Relaxed point defects in CsLaW2O8 (P4/nnc)

Each is one defect in a periodic cell, named by the atoms that it adds and removes. Nearby atoms may have rearranged, and its site needn't be the most stable one. Unless it was free, the lattice is the bulk crystal's, which may come from another functional.

Nb in place of one W atom (Cs8La8NbO64W15, charge +1), loosely relaxed in r2SCAN:
96
Lattice="-13.1352 0 0 0 -13.1352 0 -6.5676 -6.5676 9.6747" pbc="T T T"
W -1.523 -11.433 0.024
W -8.404 -5.149 0.021
W -4.961 -8.215 0.062
O -10.154 -1.078 0.943
O -7.578 -12.691 1.045
O -8.886 -10.091 1.012
O -2.118 -10.093 1.045
O -0.962 -6.262 1.016
O -9.021 -3.844 1.033
O -12.777 -2.312 1.039
O -6.309 -2.298 0.966
O -3.655 -1.033 1.039
O -0.972 -12.758 1.079
O -6.228 -8.888 1.123
O -3.674 -7.546 1.106
O -7.612 -6.286 1.109
O -2.294 -3.686 1.065
O -11.637 -8.453 1.249
O -10.479 -7.503 1.453
Cs -11.465 -11.449 2.318
Cs -4.91 -11.503 2.38
Cs -4.946 -4.894 2.387
La -8.223 -1.645 2.384
La -1.639 -1.646 2.407
La -14.813 -8.139 2.493
La -8.221 -8.281 2.562
Cs -11.581 -4.909 2.631
O -10.169 -15.424 3.744
O -6.224 -14.111 3.716
O -8.951 -12.789 3.732
O -7.564 -3.67 3.725
O -3.637 -15.421 3.777
O -12.77 -14.134 3.802
O -15.429 -12.763 3.79
O -14.145 -10.166 3.793
O -7.581 -10.236 3.821
O -3.629 -8.85 3.815
O -12.809 -7.585 3.847
O -6.197 -7.504 3.794
O -15.463 -6.191 3.77
O -14.127 -3.609 3.817
O -10.222 -8.934 3.922
O -8.854 -6.262 3.858
W -11.448 -14.782 4.809
W -4.951 -14.764 4.792
W -14.778 -11.472 4.835
W -8.295 -11.536 4.82
W -4.921 -8.17 4.846
W -14.782 -4.92 4.833
W -8.19 -4.924 4.836
W -11.529 -8.234 4.915
O -12.081 -16.109 5.822
O -5.624 -16.062 5.811
O -4.304 -13.47 5.842
O -7.004 -12.218 5.839
O -13.458 -12.138 5.834
O -10.823 -13.515 5.904
O -16.054 -10.867 5.936
O -9.562 -10.89 5.894
O -5.629 -9.457 5.865
O -10.859 -6.922 5.924
O -4.249 -6.894 5.891
O -13.492 -5.571 5.876
O -6.904 -5.536 5.915
O -16.064 -4.252 5.867
O -9.49 -4.253 5.857
O -12.21 -9.488 5.989
Cs -14.587 -14.818 6.879
La -5.072 -11.465 7.129
La -18.015 -17.995 7.237
La -11.467 -18.043 7.267
Cs -8.255 -14.812 7.269
La -11.528 -11.542 7.276
Cs -14.799 -8.208 7.349
Cs -8.244 -8.185 7.269
O -17.1 -15.808 8.225
O -5.836 -13.462 8.37
O -9.373 -18.594 8.611
O -13.493 -17.358 8.594
O -13.783 -11.046 8.575
O -6.989 -10.802 8.587
O -17.414 -9.644 8.613
O -10.909 -9.548 8.64
O -18.684 -7.009 8.573
O -12.114 -6.901 8.622
O -16.092 -18.649 8.655
O -10.859 -16.072 8.701
O -12.203 -13.5 8.687
O -9.534 -12.178 8.655
O -6.697 -17.347 8.781
O -16.304 -12.703 8.798
Nb -17.587 -14.335 9.164
W -18.053 -8.3 9.624
W -14.786 -17.97 9.664
W -8.217 -11.526 9.667
W -11.524 -8.223 9.662

Nb in place of one W atom (Cs8La8NbO64W15, charge +3), loosely relaxed in r2SCAN:
96
Lattice="-13.1352 0 0 0 -13.1352 0 -6.5676 -6.5676 9.6747" pbc="T T T"
W -1.198 -11.742 0.044
W -4.907 -1.65 0.015
W -11.716 -1.212 0.031
Nb -10.656 -9.08 0.394
O -1.914 -10.282 0.744
O -9.904 -7.527 0.803
O -1 -6.48 0.848
O -7.659 -12.767 0.943
O -8.867 -3.408 0.928
O -6.413 -8.835 0.963
O -3.734 -7.675 1.035
O -6.244 -2.246 1.028
O -12.881 -2.145 0.962
O -9.294 -10.329 1.11
O -7.582 -6.011 1.063
O -2.217 -3.814 1.111
O -3.59 -1.125 1.094
O -10.44 -13.863 1.164
O -12.534 -9.106 1.263
O -1.074 -12.798 1.445
Cs -4.854 -11.518 2.207
Cs -11.464 -4.912 2.153
Cs -4.914 -4.834 2.345
La -1.714 -8.263 2.382
La -8.238 -14.744 2.452
La -8.079 -7.999 2.513
La -14.858 -1.767 2.556
Cs -11.546 -11.67 3.092
O -10.276 -8.763 3.492
O -10.253 -15.49 3.749
O -14.218 -10.249 3.66
O -7.54 -10.103 3.733
O -3.655 -8.888 3.747
O -12.845 -7.532 3.697
O -6.103 -7.349 3.737
O -15.417 -6.29 3.742
O -13.982 -3.787 3.729
O -6.199 -14.032 3.795
O -8.771 -12.746 3.777
O -7.563 -3.549 3.837
O -12.886 -14.262 3.887
O -15.569 -12.799 3.931
O -8.824 -6.145 3.869
O -3.646 -15.366 4.007
W -11.504 -8.178 4.677
W -14.843 -11.447 4.826
W -8.166 -11.407 4.792
W -4.88 -8.118 4.786
W -14.687 -5.036 4.782
W -11.523 -14.885 4.851
W -4.981 -14.642 4.944
W -8.18 -4.839 4.899
O -9.538 -10.791 5.75
O -12.098 -9.53 5.671
O -10.875 -13.523 5.807
O -13.476 -12.067 5.787
O -5.647 -9.354 5.815
O -10.833 -6.939 5.778
O -15.973 -4.283 5.767
O -6.911 -11.984 5.923
O -16.047 -10.681 5.915
O -4.17 -6.889 5.868
O -13.454 -5.692 5.897
O -6.869 -5.474 5.942
O -12.125 -16.156 5.951
O -5.68 -15.925 5.984
O -4.403 -13.342 6.03
O -9.466 -4.223 5.972
Cs -14.706 -14.628 7.027
La -4.785 -4.82 7.004
La -11.504 -11.475 7.207
La -4.902 -11.206 7.174
Cs -8.261 -8.298 7.196
La -11.473 -4.989 7.215
Cs -8.38 -14.737 7.276
Cs -14.706 -8.21 7.269
O -16.89 -16.033 8.326
O -12.105 -13.534 8.54
O -9.441 -12.094 8.509
O -13.547 -10.815 8.51
O -17.633 -8.878 8.481
O -16.196 -18.933 8.567
O -8.996 -18.86 8.594
O -13.759 -17.432 8.589
O -10.89 -9.502 8.596
O -10.968 -16.232 8.718
O -16.233 -11.93 8.691
O -6.754 -10.967 8.742
O -12.017 -6.808 8.727
O -6.084 -6.329 8.925
O -6.215 -17.093 9.094
O -19.421 -15.684 9.502
W -15.001 -18.129 9.608
W -11.598 -14.84 9.643
W -8.161 -11.604 9.648
W -14.825 -11.347 9.635

Nb in place of one W atom (Cs8La8NbO64W15, atomic moments summing to 0.8 μB), loosely relaxed in r2SCAN:
96
Lattice="-13.1352 0 0 0 -13.1352 0 -6.5676 -6.5676 9.6747" pbc="T T T"
W -8.208 -11.489 0.002
W -1.634 -11.463 0.017
W -8.218 -4.954 0.016
W -1.646 -4.936 0.003
W -11.494 -1.641 0.003
O -8.878 -10.197 1.039
O -6.208 -8.878 1.044
O -3.647 -7.543 1.046
O -0.976 -6.23 1.039
O -12.787 -2.292 1.049
O -6.217 -2.303 1.039
O -3.632 -0.983 1.036
O -7.543 -12.766 1.059
O -0.978 -12.753 1.059
O -2.334 -10.196 1.062
O -7.524 -6.223 1.063
O -8.872 -3.661 1.057
O -2.31 -3.659 1.06
O -10.203 -0.991 1.053
O -12.764 -8.946 1.158
O -10.231 -7.488 1.161
Cs -4.932 -11.501 2.441
La -8.182 -8.214 2.432
La -1.678 -8.208 2.435
Cs -11.501 -4.902 2.443
Cs -4.924 -4.921 2.444
La -8.209 -1.644 2.418
La -1.644 -1.641 2.416
Cs -11.485 -11.521 2.451
O -10.204 -15.434 3.797
O -3.635 -15.441 3.78
O -12.786 -14.124 3.796
O -6.218 -14.116 3.782
O -15.439 -12.784 3.796
O -8.875 -12.783 3.789
O -14.139 -10.198 3.811
O -7.547 -10.207 3.786
O -10.21 -8.868 3.765
O -3.651 -8.884 3.809
O -12.777 -7.559 3.759
O -6.21 -7.539 3.81
O -15.44 -6.213 3.786
O -8.853 -6.222 3.81
O -14.112 -3.637 3.788
O -7.551 -3.636 3.799
W -11.495 -14.779 4.841
W -4.926 -14.779 4.824
W -14.786 -11.497 4.85
W -8.219 -11.489 4.831
W -11.494 -8.211 4.821
W -14.766 -4.931 4.83
W -8.205 -4.925 4.85
W -4.93 -8.211 4.86
O -12.152 -16.071 5.885
O -5.587 -16.069 5.863
O -10.839 -13.486 5.883
O -4.263 -13.49 5.863
O -13.485 -12.154 5.883
O -6.934 -12.149 5.874
O -16.068 -10.85 5.911
O -9.511 -10.823 5.87
O -12.154 -9.496 5.868
O -5.602 -9.494 5.902
O -10.836 -6.926 5.869
O -4.253 -6.927 5.898
O -13.473 -5.598 5.867
O -6.923 -5.571 5.912
O -16.05 -4.272 5.875
O -9.505 -4.267 5.883
Cs -14.77 -14.794 7.203
Cs -8.22 -14.761 7.197
La -18.036 -18.037 7.271
La -11.497 -11.494 7.258
La -4.951 -11.521 7.273
Cs -14.784 -8.218 7.26
Cs -8.205 -8.204 7.264
La -11.49 -4.925 7.257
O -17.316 -16.089 8.53
O -18.801 -13.471 8.531
O -16.046 -18.752 8.633
O -9.464 -18.704 8.624
O -13.487 -17.401 8.625
O -10.828 -16.063 8.625
O -12.16 -13.493 8.623
O -9.503 -12.158 8.626
O -13.522 -10.851 8.623
O -6.944 -10.808 8.634
O -17.405 -9.506 8.641
O -10.841 -9.503 8.626
O -18.719 -6.912 8.64
O -12.146 -6.92 8.625
O -6.903 -17.322 8.68
O -16.085 -12.225 8.679
Nb -18.061 -14.782 9.595
W -11.495 -14.778 9.67
W -11.493 -8.211 9.671

Nb in place of one W atom (Cs8La8NbO64W15, charge +2, atomic moments summing to 0.8 μB), loosely relaxed in r2SCAN:
96
Lattice="-13.1352 0 0 0 -13.1352 0 -6.5676 -6.5676 9.6747" pbc="T T T"
W -1.515 -11.433 0.034
W -8.254 -11.307 -0.001
W -8.414 -5.129 0.001
W -1.613 -5.005 0.005
W -4.966 -8.215 0.051
O -10.14 -1.079 0.941
O -2.135 -10.097 1.045
O -8.928 -9.931 0.959
O -0.917 -6.329 1.01
O -8.998 -3.844 1.048
O -6.321 -2.269 0.962
O -3.644 -1.059 1.046
O -0.989 -12.762 1.099
O -7.626 -12.572 1.087
O -6.222 -8.891 1.128
O -3.68 -7.541 1.09
O -7.684 -6.329 1.06
O -2.246 -3.733 1.081
O -12.754 -2.317 1.061
O -11.613 -8.438 1.26
O -10.607 -7.557 1.456
Cs -4.878 -11.514 2.341
La -8.201 -14.746 2.397
Cs -11.471 -11.555 2.367
Cs -4.95 -4.864 2.356
La -1.642 -1.657 2.417
La -1.735 -8.151 2.508
La -8.126 -8.291 2.615
Cs -11.592 -4.839 2.69
O -10.149 -15.396 3.732
O -7.569 -3.666 3.728
O -3.625 -15.408 3.829
O -12.766 -14.14 3.804
O -6.201 -14.095 3.759
O -15.431 -12.777 3.832
O -8.941 -12.792 3.762
O -7.532 -10.258 3.823
O -14.152 -10.177 3.773
O -3.652 -8.888 3.831
O -12.782 -7.616 3.758
O -6.159 -7.456 3.79
O -8.859 -6.263 3.794
O -15.492 -6.193 3.768
O -14.155 -3.608 3.847
O -10.203 -8.935 3.872
W -11.433 -14.775 4.804
W -4.944 -14.767 4.842
W -14.78 -11.462 4.845
W -8.273 -11.537 4.837
W -14.806 -4.934 4.845
W -8.197 -4.943 4.808
W -11.519 -8.243 4.867
W -4.916 -8.161 4.859
O -12.044 -16.126 5.796
O -5.636 -16.087 5.813
O -13.454 -12.109 5.845
O -9.508 -4.288 5.819
O -10.825 -13.505 5.903
O -7 -12.224 5.874
O -9.541 -10.866 5.892
O -16.06 -10.845 5.943
O -12.195 -9.492 5.945
O -5.669 -9.421 5.88
O -10.871 -6.922 5.874
O -4.21 -6.916 5.913
O -13.5 -5.598 5.862
O -6.924 -5.569 5.9
O -16.077 -4.282 5.9
O -4.301 -13.514 5.964
Cs -14.544 -14.818 6.827
La -5.066 -11.404 7.094
Cs -8.308 -14.872 7.229
La -4.913 -4.91 7.23
La -11.474 -18.052 7.258
La -11.507 -11.534 7.272
Cs -8.274 -8.199 7.32
Cs -14.774 -8.166 7.387
O -17.137 -15.811 8.178
O -5.89 -13.55 8.349
O -9.348 -18.58 8.596
O -13.532 -17.333 8.565
O -9.501 -12.187 8.65
O -13.758 -11.033 8.6
O -6.937 -10.851 8.618
O -17.398 -9.652 8.622
O -10.917 -9.55 8.642
O -18.687 -7.021 8.582
O -12.093 -6.882 8.633
O -16.137 -18.586 8.707
O -10.875 -16.077 8.691
O -12.208 -13.5 8.676
O -16.347 -12.652 8.747
O -6.664 -17.341 8.827
Nb -17.558 -14.288 9.016
W -18.042 -8.307 9.633
W -11.52 -8.219 9.664

Nb in place of one W atom (Cs20La20NbO160W39, charge -1), loosely relaxed in r2SCAN:
240
Lattice="6.5676 13.1352 -9.6747 6.5676 13.1352 9.6747 13.1352 -6.5676 -9.6747" pbc="T T T"
O 18.702 6.906 -18.305
La 18.06 4.927 -16.924
O 17.399 6.912 -15.547
O 18.729 9.483 -15.537
W 18.064 8.198 -14.499
W 21.344 11.494 -14.477
O 15.448 -0.356 -13.511
O 16.772 2.293 -13.466
O 14.109 3.63 -13.468
O 15.43 6.204 -13.461
O 12.781 7.549 -13.466
O 16.775 8.862 -13.455
O 14.128 10.197 -13.472
O 19.347 7.532 -13.448
O 20.673 10.207 -13.431
O 22.016 12.781 -13.431
La 14.762 1.588 -12.054
Cs 18.051 4.909 -12.09
La 14.78 8.204 -12.095
Cs 11.494 11.496 -12.111
Cs 18.059 11.494 -12.107
La 21.344 14.779 -12.093
O 14.109 -0.28 -10.775
O 16.826 0.988 -10.723
O 12.745 2.365 -10.734
O 15.435 3.633 -10.705
O 14.117 6.213 -10.717
O 16.775 7.54 -10.721
O 10.206 7.55 -10.722
O 12.781 8.869 -10.722
O 19.349 8.868 -10.719
O 8.871 10.21 -10.716
O 15.443 10.196 -10.721
O 14.12 12.767 -10.729
O 20.683 12.782 -10.718
O 16.771 14.113 -10.725
O 23.34 14.118 -10.717
O 19.344 15.439 -10.721
O 22.002 16.775 -10.715
Nb 14.777 -1.642 -9.674
W 11.478 1.679 -9.68
W 14.775 4.924 -9.667
W 11.493 8.21 -9.675
W 18.062 8.203 -9.676
W 8.213 11.498 -9.666
W 14.779 11.484 -9.677
W 21.348 11.494 -9.676
W 11.506 14.74 -9.68
W 18.057 14.775 -9.677
O 13.412 -2.313 -8.579
O 12.147 0.408 -8.627
O 17.42 2.946 -8.63
O 10.804 2.96 -8.628
O 13.488 4.269 -8.616
O 9.492 5.6 -8.628
O 16.065 5.589 -8.624
O 12.152 6.923 -8.628
O 18.724 6.919 -8.627
O 10.834 9.496 -8.627
O 17.396 9.488 -8.632
O 6.922 10.833 -8.623
O 13.495 10.821 -8.628
O 20.061 10.827 -8.634
O 9.499 12.152 -8.615
O 16.065 12.151 -8.634
O 12.181 13.459 -8.628
O 18.72 13.487 -8.635
O 17.391 16.061 -8.632
O 23.964 16.066 -8.623
O 20.044 17.398 -8.63
O 22.618 18.719 -8.619
La 11.547 -1.657 -7.296
Cs 8.226 1.631 -7.258
Cs 14.794 1.591 -7.312
La 11.49 4.924 -7.255
Cs 8.204 8.215 -7.251
Cs 14.781 8.204 -7.252
La 11.495 11.497 -7.253
La 18.064 11.482 -7.268
Cs 8.191 14.828 -7.312
Cs 14.759 14.788 -7.258
La 18.043 18.064 -7.262
La 18.063 4.926 -7.25
Cs 21.343 14.78 -7.24
O 9.505 -2.309 -5.883
O 10.842 0.355 -5.883
O 12.155 2.932 -5.885
O 9.493 4.268 -5.879
O 16.062 4.261 -5.884
O 6.923 5.592 -5.888
O 13.486 5.589 -5.88
O 10.83 6.924 -5.883
O 17.403 6.92 -5.875
O 5.584 9.501 -5.874
O 12.157 9.496 -5.883
O 18.72 9.496 -5.895
O 9.501 10.831 -5.88
O 16.066 10.827 -5.891
O 6.925 12.159 -5.883
O 13.496 12.152 -5.88
O 20.057 12.162 -5.919
O 10.83 13.489 -5.885
O 17.385 13.488 -5.906
O 12.143 16.066 -5.882
O 18.71 16.064 -5.898
O 16.053 17.408 -5.889
O 22.627 17.394 -5.882
O 13.48 18.729 -5.881
O 20.045 18.71 -5.878
O 17.398 20.06 -5.883
O 13.492 -0.971 -5.84
O 9.494 17.39 -5.838
W 4.938 1.645 -4.85
W 21.344 11.494 -4.872
W 18.048 14.773 -4.855
W 8.221 -1.647 -4.841
W 11.498 1.641 -4.839
W 8.204 4.929 -4.835
W 14.774 4.921 -4.838
W 4.923 8.205 -4.835
W 11.493 8.21 -4.837
W 18.064 8.215 -4.836
W 8.214 11.499 -4.838
W 14.785 11.489 -4.838
W 11.488 14.779 -4.839
W 14.765 18.068 -4.841
W 21.337 18.05 -4.834
W 18.06 21.346 -4.837
O 8.878 -0.359 -3.792
O 6.223 0.981 -3.802
O 12.781 0.986 -3.782
O 3.652 2.31 -3.813
O 10.202 2.301 -3.799
O 16.775 2.32 -3.772
O 7.545 3.641 -3.79
O 14.112 3.64 -3.786
O 8.872 6.217 -3.793
O 15.437 6.209 -3.794
O 6.215 7.548 -3.79
O 12.78 7.547 -3.792
O 19.351 7.56 -3.792
O 10.207 8.874 -3.791
O 16.774 8.873 -3.79
O 7.551 10.211 -3.794
O 14.117 10.203 -3.795
O 20.675 10.21 -3.833
O 8.876 12.779 -3.784
O 15.445 12.777 -3.792
O 12.784 14.118 -3.8
O 19.333 14.109 -3.816
O 10.205 15.434 -3.781
O 16.763 15.437 -3.805
O 14.109 16.778 -3.793
O 15.426 19.358 -3.796
O 12.78 20.694 -3.779
O 16.773 22.006 -3.791
La 8.209 1.64 -2.423
Cs 4.873 4.908 -2.362
Cs 11.489 4.922 -2.423
Cs 18.073 4.944 -2.416
La 8.205 8.213 -2.421
La 14.784 8.21 -2.421
Cs 11.5 11.499 -2.423
Cs 18.116 11.514 -2.359
La 8.211 14.777 -2.419
La 14.778 14.778 -2.426
Cs 11.497 18.063 -2.433
Cs 18.061 18.06 -2.436
La 14.775 21.353 -2.417
O 3.673 0.917 -1.058
O 2.315 3.562 -1.094
O 8.87 3.639 -1.051
O 7.549 6.216 -1.06
O 15.437 10.206 -1.059
O 14.116 12.782 -1.05
O 15.434 16.788 -1.056
O 6.228 2.282 -1.044
O 14.105 6.21 -1.046
O 16.743 7.521 -1.046
O 10.206 7.551 -1.048
O 6.243 8.898 -1.046
O 12.78 8.87 -1.048
O 19.294 8.863 -1.049
O 8.883 10.212 -1.047
O 7.553 12.782 -1.041
O 10.209 14.114 -1.045
O 16.756 14.137 -1.043
O 12.782 15.44 -1.049
O 8.876 16.774 -1.045
O 14.112 19.36 -1.044
O 12.778 22.012 -1.043
W 8.203 4.929 -0.009
W 14.768 4.925 0.003
W 4.962 8.224 0.006
W 11.493 8.211 -0.001
W 18.024 8.195 0.006
W 8.22 11.496 0.003
W 14.781 11.492 -0.007
W 11.496 14.778 -0.001
W 14.776 18.07 -0.002
W 11.491 21.348 0.003
O 6.914 4.269 1.029
O 9.49 5.589 1.04
O 12.152 6.924 1.046
O 10.833 9.498 1.047
O 13.493 10.834 1.043
O 9.509 12.159 1.046
O 16.072 12.152 1.03
O 12.16 13.491 1.044
O 10.833 16.065 1.043
O 13.49 17.404 1.042
O 9.499 18.725 1.044
O 12.156 20.061 1.047
O 4.27 2.875 1.05
O 3.002 5.598 1.102
O 5.648 6.957 1.059
O 17.336 9.461 1.059
O 6.937 10.837 1.056
La 4.87 4.94 2.38
Cs 8.207 8.211 2.437
Cs 14.777 8.208 2.436
La 11.501 11.496 2.42
Cs 8.21 14.774 2.434
La 11.494 18.062 2.42
O 4.257 6.937 3.814
O 5.586 9.508 3.803
O 12.153 9.498 3.792
O 9.507 10.844 3.798
O 13.499 12.148 3.786
O 6.926 12.162 3.794
O 10.841 13.492 3.779
O 12.171 16.063 3.774
O 9.497 17.39 3.758
O 10.836 20.058 3.781
W 8.216 11.505 4.843
W 4.922 8.223 4.851
O 7.556 10.215 5.89
O 8.877 12.789 5.884
La 8.225 14.832 7.297
O 7.553 12.788 8.646
